Relaxed surfaces of Y5Ge3 (P63/mcm)

Miller indices refer to the conventional cell with roughly a = 8.5 Å, c = 6.4 Å. A slab's termination, or an adsorbate's site, needn't be the most stable one. Unless it was free, the lattice is the bulk crystal's, which may come from another functional.

A (0001) slab (12 Ge and 20 Y atoms), relaxed in r2SCAN:
32
Lattice="8.4974 0 0 -4.2487 7.359 0 0 0 28.1823" pbc="T T F"
Y 4.249 2.453 7.809
Ge 5.173 0.123 9.245
Ge 1.768 2.817 9.245
Ge 5.804 4.419 9.245
Y -1.018 1.887 9.481
Y 3.123 5.533 9.481
Y -2.105 7.297 9.481
Y 0 4.906 10.714
Y 4.249 2.453 10.979
Y 6.407 0.009 12.528
Y 1.053 1.806 12.528
Ge -1.642 2.894 12.464
Ge 2.563 4.49 12.464
Y 5.287 5.544 12.528
Ge -0.921 7.334 12.464
Y 0 4.906 14.02
Y 4.249 2.453 14.162
Ge 5.17 0.025 15.718
Y -1.038 1.815 15.654
Ge 1.686 2.869 15.718
Ge 5.891 4.465 15.718
Y 3.196 5.553 15.654
Y -2.158 7.35 15.654
Y 0 4.906 17.203
Y 4.249 2.453 17.468
Y 6.354 0.062 18.701
Y 1.125 1.826 18.701
Y 5.267 5.472 18.701
Ge -1.556 2.94 18.937
Ge 2.48 4.542 18.937
Ge -0.925 7.236 18.937
Y 0 4.906 20.373

A (10-12) slab (24 Ge and 40 Y atoms), relaxed in r2SCAN:
64
Lattice="8.4974 0 0 0 16.0657 0 0 0 26.4705" pbc="T T F"
Ge 1.446 0.643 7.872
Ge 2.803 8.676 7.872
Y 0.168 3.151 8.249
Y 4.081 11.184 8.249
Y 5.41 7.847 8.308
Y 7.336 15.88 8.308
Ge 7.622 6.052 8.857
Ge 5.124 14.085 8.857
Y 4.064 1.026 9.047
Y 0.184 9.059 9.047
Y 2.1 6.229 9.068
Y 2.149 14.262 9.068
Y 5.349 4.5 9.773
Y 7.397 12.533 9.773
Ge 2.602 3.528 10.019
Ge 1.647 11.561 10.019
Ge 6.762 1.968 10.344
Ge 5.984 10 10.344
Y 1.004 1.015 11.037
Y 3.244 9.048 11.037
Y 8.493 4.431 11.308
Y 4.253 12.464 11.308
Ge 0.936 7.39 11.725
Ge 3.313 15.423 11.725
Y 6.393 7.4 11.755
Y 6.353 15.433 11.755
Y 4.264 2.197 12.222
Y 8.482 10.23 12.222
Y 3.214 5.749 12.488
Y 1.035 13.781 12.488
Ge 5.925 4.74 12.903
Ge 6.821 12.773 12.903
Ge 1.676 3.293 13.567
Ge 2.573 11.326 13.567
Y 7.463 2.284 13.983
Y 5.284 10.317 13.983
Y 0.015 5.836 14.248
Y 4.233 13.869 14.248
Y 2.145 0.633 14.715
Ge 5.185 0.642 14.745
Y 2.104 8.665 14.715
Ge 7.562 8.675 14.745
Y 4.245 3.602 15.163
Y 0.004 11.634 15.163
Y 5.253 7.017 15.433
Y 7.493 15.05 15.433
Ge 2.513 6.065 16.126
Ge 1.736 14.098 16.126
Ge 6.851 4.505 16.452
Ge 5.896 12.538 16.452
Y 1.1 3.533 16.698
Y 3.149 11.566 16.698
Y 6.349 1.804 17.403
Y 8.313 7.007 17.423
Y 6.397 9.837 17.403
Y 4.433 15.04 17.423
Ge 3.374 1.981 17.613
Ge 0.875 10.014 17.613
Y 1.162 0.185 18.163
Y 4.417 4.882 18.222
Y 3.087 8.218 18.163
Y 8.329 12.915 18.222
Ge 5.694 7.39 18.599
Ge 7.052 15.423 18.599

A (11-22) slab (24 Ge and 40 Y atoms), relaxed in r2SCAN:
64
Lattice="10.6628 0 0 0 14.718 0 0 0 24.4682" pbc="T T F"
Ge 10.599 0 8.004
Y 5.113 1.813 8.092
Y 5.113 12.905 8.092
Y 1.274 2.57 8.229
Ge 9.656 4.491 8.217
Y 6.746 4.943 8.222
Y 6.746 9.775 8.222
Ge 9.656 10.227 8.217
Y 1.274 12.148 8.229
Y 3.904 7.359 8.487
Y 9.738 7.359 8.48
Ge 3.779 4.39 8.676
Ge 3.779 10.328 8.676
Ge 3.057 0 9.02
Y 8.645 1.803 9.079
Y 8.645 12.915 9.079
Ge 6.922 7.359 9.951
Y 1.567 5.531 10.281
Y 1.567 9.187 10.281
Ge 6.353 2.902 10.631
Ge 6.353 11.816 10.631
Y 0.598 0 10.912
Y 6.182 0 11.008
Y 3.303 2.37 10.979
Y 8.618 4.891 10.971
Y 8.618 9.827 10.971
Y 3.303 12.348 10.979
Ge 0.323 2.909 11.211
Ge 0.323 11.809 11.211
Y 5.127 5.548 11.497
Y 5.127 9.17 11.497
Ge 10.34 7.359 11.607
Ge 3.709 0 12.861
Y 8.921 1.811 12.971
Y 8.921 12.907 12.971
Ge 3.062 4.45 13.257
Ge 3.062 10.268 13.257
Y 5.431 2.468 13.498
Y 0.083 4.989 13.489
Y 7.866 7.359 13.46
Y 0.083 9.729 13.489
Y 5.431 12.25 13.498
Y 2.788 7.359 13.556
Ge 7.695 4.457 13.837
Ge 7.695 10.261 13.837
Y 1.819 1.828 14.188
Y 1.819 12.89 14.188
Ge 7.127 0 14.517
Y 5.404 5.556 15.389
Ge 0.329 7.359 15.449
Y 5.404 9.162 15.389
Ge 10.27 2.969 15.792
Ge 10.27 11.749 15.792
Y 4.31 0 15.988
Y 10.145 0 15.981
Y 7.303 2.416 16.247
Y 2.112 4.789 16.239
Y 2.112 9.929 16.239
Y 7.303 12.302 16.247
Ge 4.393 2.868 16.251
Ge 4.393 11.85 16.251
Y 8.936 5.546 16.376
Y 8.936 9.172 16.376
Ge 3.449 7.359 16.464

A (10-11) slab (18 Ge and 30 Y atoms), relaxed in r2SCAN:
48
Lattice="8.4974 0 0 4.2487 9.7797 0 0 0 29.9089" pbc="T T F"
Y 5.291 3.183 7.988
Ge 2.758 2.082 8.446
Y 8.739 9.37 8.459
Ge 9.282 6.538 9.037
Y 8.741 3.568 9.088
Y 6.384 6.658 9.069
Ge 6.784 1.188 9.457
Y 1.058 0.295 10.124
Y 3.197 5.295 10.06
Ge 5.901 4.351 10.768
Y 4.213 1.694 11.041
Ge 7.632 8.601 11.23
Y 10.729 8.623 11.231
Ge 1.675 3.194 11.771
Y 8.483 5.662 11.772
Y 7.453 2.353 12.464
Y 5.302 7.409 12.531
Ge 11.075 6.545 13.24
Y 4.271 4.024 13.29
Y 2.034 1.123 13.815
Ge 5.143 1.115 13.834
Y 8.52 7.993 14.081
Ge 6.823 5.399 14.309
Y 11.709 9.47 14.9
Y 9.535 4.552 15.009
Ge 5.923 8.623 15.6
Y 4.226 6.029 15.828
Ge 3.354 3.127 16.074
Y 6.463 3.119 16.094
Y 4.226 0.219 16.619
Ge 10.169 7.477 16.669
Y 1.044 1.889 17.445
Y 7.444 6.613 17.378
Ge 6.823 1.048 18.138
Y 4.263 8.36 18.137
Ge 5.114 5.421 18.679
Y 10.514 5.399 18.678
Y 4.285 2.549 18.868
Ge 6.845 9.671 19.141
Y 7.44 3.947 19.785
Y 9.549 8.727 19.849
Ge 1.714 3.054 20.452
Y 8.254 0.675 20.821
Y 6.362 7.364 20.84
Ge 3.465 7.484 20.872
Y 4.007 4.652 21.45
Ge 5.739 2.16 21.463
Y 3.207 1.059 21.921
